Relaxed structures: P-3m1 TiSe2(0001) on Fm-3m NaI(100)

9 cells of TiSe2(0001) on 5 of NaI(100), with [1-100] along [001]; the film is strained by +3.9% and +0.0% in the plane and −0.9% along its normal. The learned potential PET-MAD placed the film on the substrate, for up to three pairs of terminations. DFT then relaxed up to 6 Å on each side of the interface, with the rest of the substrate held and the rest of the film rigid, and the same atoms of each slab alone.

The interface (30 I, 30 Na, 36 Se and 18 Ti atoms), relaxed in r2SCAN+rVV10:
114
Lattice="4.512 4.512 0 -13.5359 9.0239 0 0 0 43.2" pbc="T T F"
I -4.506 4.511 7.488
I 0.006 4.511 7.488
I -13.53 9.023 7.488
I -9.018 9.023 7.488
I -4.506 9.023 7.488
Na -2.249 2.256 7.661
Na -6.761 6.768 7.661
Na -2.249 6.768 7.661
Na -11.272 11.28 7.661
Na -6.761 11.28 7.661
Na -4.5 4.517 10.697
Na 0.012 4.517 10.697
Na -13.524 9.028 10.697
Na -9.012 9.028 10.697
Na -4.5 9.028 10.697
I -2.253 2.257 10.763
I 2.259 2.257 10.763
I -6.765 6.769 10.763
I -2.253 6.769 10.763
I -6.765 11.281 10.763
I 0 0 13.92
Na -2.256 2.256 13.92
Na 2.256 2.256 13.92
I -4.512 4.512 13.92
I 0 4.512 13.92
Na -6.768 6.768 13.92
Na -2.256 6.768 13.92
I -9.024 9.024 13.92
I -4.512 9.024 13.92
Na -6.768 11.28 13.92
Na 0 0 17.111
I -2.256 2.256 17.111
I 2.256 2.256 17.111
Na -4.512 4.512 17.111
Na 0 4.512 17.111
I -6.768 6.768 17.111
I -2.256 6.768 17.111
Na -9.024 9.024 17.111
Na -4.512 9.024 17.111
I -6.768 11.28 17.111
I 0 0.002 20.291
Na -2.268 2.246 20.288
Na 2.257 2.258 20.3
I -4.512 4.512 20.29
I -0.012 4.501 20.289
Na -6.774 6.761 20.291
Na -2.256 6.77 20.3
I -9.031 9.017 20.287
I -4.52 9.019 20.287
Na -6.777 11.276 20.29
Na -0.037 4.478 23.445
Na -9.044 9.006 23.44
Na -4.531 9.009 23.439
Na 0.008 0.012 23.453
I -2.297 2.218 23.462
Na -4.506 4.522 23.451
I -6.784 6.746 23.469
I -2.252 6.783 23.488
I -11.266 11.289 23.49
I -6.795 11.264 23.468
Se -1.27 3.289 26.886
Se 2.227 4.292 26.875
Se -3.792 5.779 26.869
Se -0.267 6.785 26.874
Se -9.787 7.293 26.881
Se -6.29 8.307 26.881
Se -2.788 9.295 26.869
Se -12.315 9.791 26.87
Se -8.799 10.795 26.868
Ti 0.738 2.792 28.368
Ti -5.289 4.282 28.364
Ti -1.772 5.293 28.369
Ti 1.739 6.298 28.386
Ti -7.783 6.801 28.379
Ti -4.282 7.801 28.363
Ti -10.294 9.302 28.362
Ti -6.783 10.311 28.377
Ti -9.298 12.81 28.367
Se -0.753 1.296 29.862
Se -3.267 3.809 29.861
Se 0.247 4.81 29.866
Se -5.769 6.308 29.858
Se -2.266 7.313 29.858
Se -8.279 8.822 29.863
Se -4.765 9.82 29.863
Se -10.786 11.321 29.859
Se -7.279 12.329 29.858
Se -1.24 3.324 32.883
Se 2.269 4.326 32.883
Se -3.747 5.83 32.883
Se -0.238 6.833 32.883
Se -9.763 7.334 32.883
Se -6.253 8.337 32.883
Se -2.744 9.34 32.883
Se -12.269 9.841 32.883
Se -8.76 10.844 32.883
Ti 0.77 2.821 34.38
Ti -5.246 4.325 34.38
Ti -1.737 5.328 34.38
Ti 1.772 6.33 34.38
Ti -7.753 6.832 34.38
Ti -4.244 7.834 34.38
Ti -10.26 9.338 34.38
Ti -6.75 10.341 34.38
Ti -9.257 12.848 34.38
Se -0.72 1.339 35.869
Se -3.227 3.846 35.869
Se 0.283 4.848 35.869
Se -5.733 6.352 35.869
Se -2.224 7.355 35.869
Se -11.749 7.856 35.869
Se -8.24 8.859 35.869
Se -4.731 9.862 35.869
Se -10.747 11.366 35.869

The strained slab of P-3m1 TiSe2(0001) alone (36 Se and 18 Ti atoms), relaxed in r2SCAN+rVV10:
54
Lattice="4.512 4.512 0 -13.5359 9.0239 0 0 0 22.4" pbc="T T F"
Se -1.286 3.27 6.632
Se 2.223 4.272 6.633
Se -3.792 5.777 6.632
Se -0.283 6.779 6.632
Se -9.808 7.28 6.632
Se -6.298 8.283 6.632
Se -2.789 9.286 6.632
Se -12.315 9.787 6.632
Se -8.806 10.789 6.632
Ti 0.728 2.796 8.126
Ti -5.286 4.302 8.127
Ti -1.778 5.304 8.127
Ti 1.731 6.306 8.126
Ti -7.793 6.808 8.126
Ti -4.284 7.811 8.127
Ti -10.3 9.314 8.127
Ti -6.791 10.317 8.126
Ti -9.298 12.823 8.127
Se -0.766 1.288 9.618
Se -3.272 3.795 9.618
Se 0.237 4.797 9.618
Se -5.779 6.302 9.619
Se -2.269 7.304 9.618
Se -8.285 8.808 9.618
Se -4.776 9.812 9.618
Se -10.792 11.314 9.618
Se -7.283 12.317 9.618
Se -1.248 3.313 12.671
Se 2.261 4.316 12.671
Se -3.755 5.82 12.671
Se -0.246 6.823 12.671
Se -9.771 7.324 12.671
Se -6.261 8.327 12.671
Se -2.752 9.329 12.671
Se -12.277 9.831 12.671
Se -8.768 10.833 12.671
Ti 0.762 2.811 14.168
Ti -5.254 4.315 14.168
Ti -1.745 5.317 14.168
Ti 1.764 6.32 14.168
Ti -7.761 6.822 14.168
Ti -4.252 7.824 14.168
Ti -10.268 9.328 14.168
Ti -6.758 10.331 14.168
Ti -9.265 12.837 14.168
Se -0.728 1.329 15.657
Se -3.235 3.835 15.657
Se 0.274 4.838 15.657
Se -5.741 6.342 15.657
Se -2.232 7.345 15.657
Se -11.757 7.846 15.657
Se -8.248 8.849 15.657
Se -4.739 9.851 15.657
Se -10.755 11.355 15.657
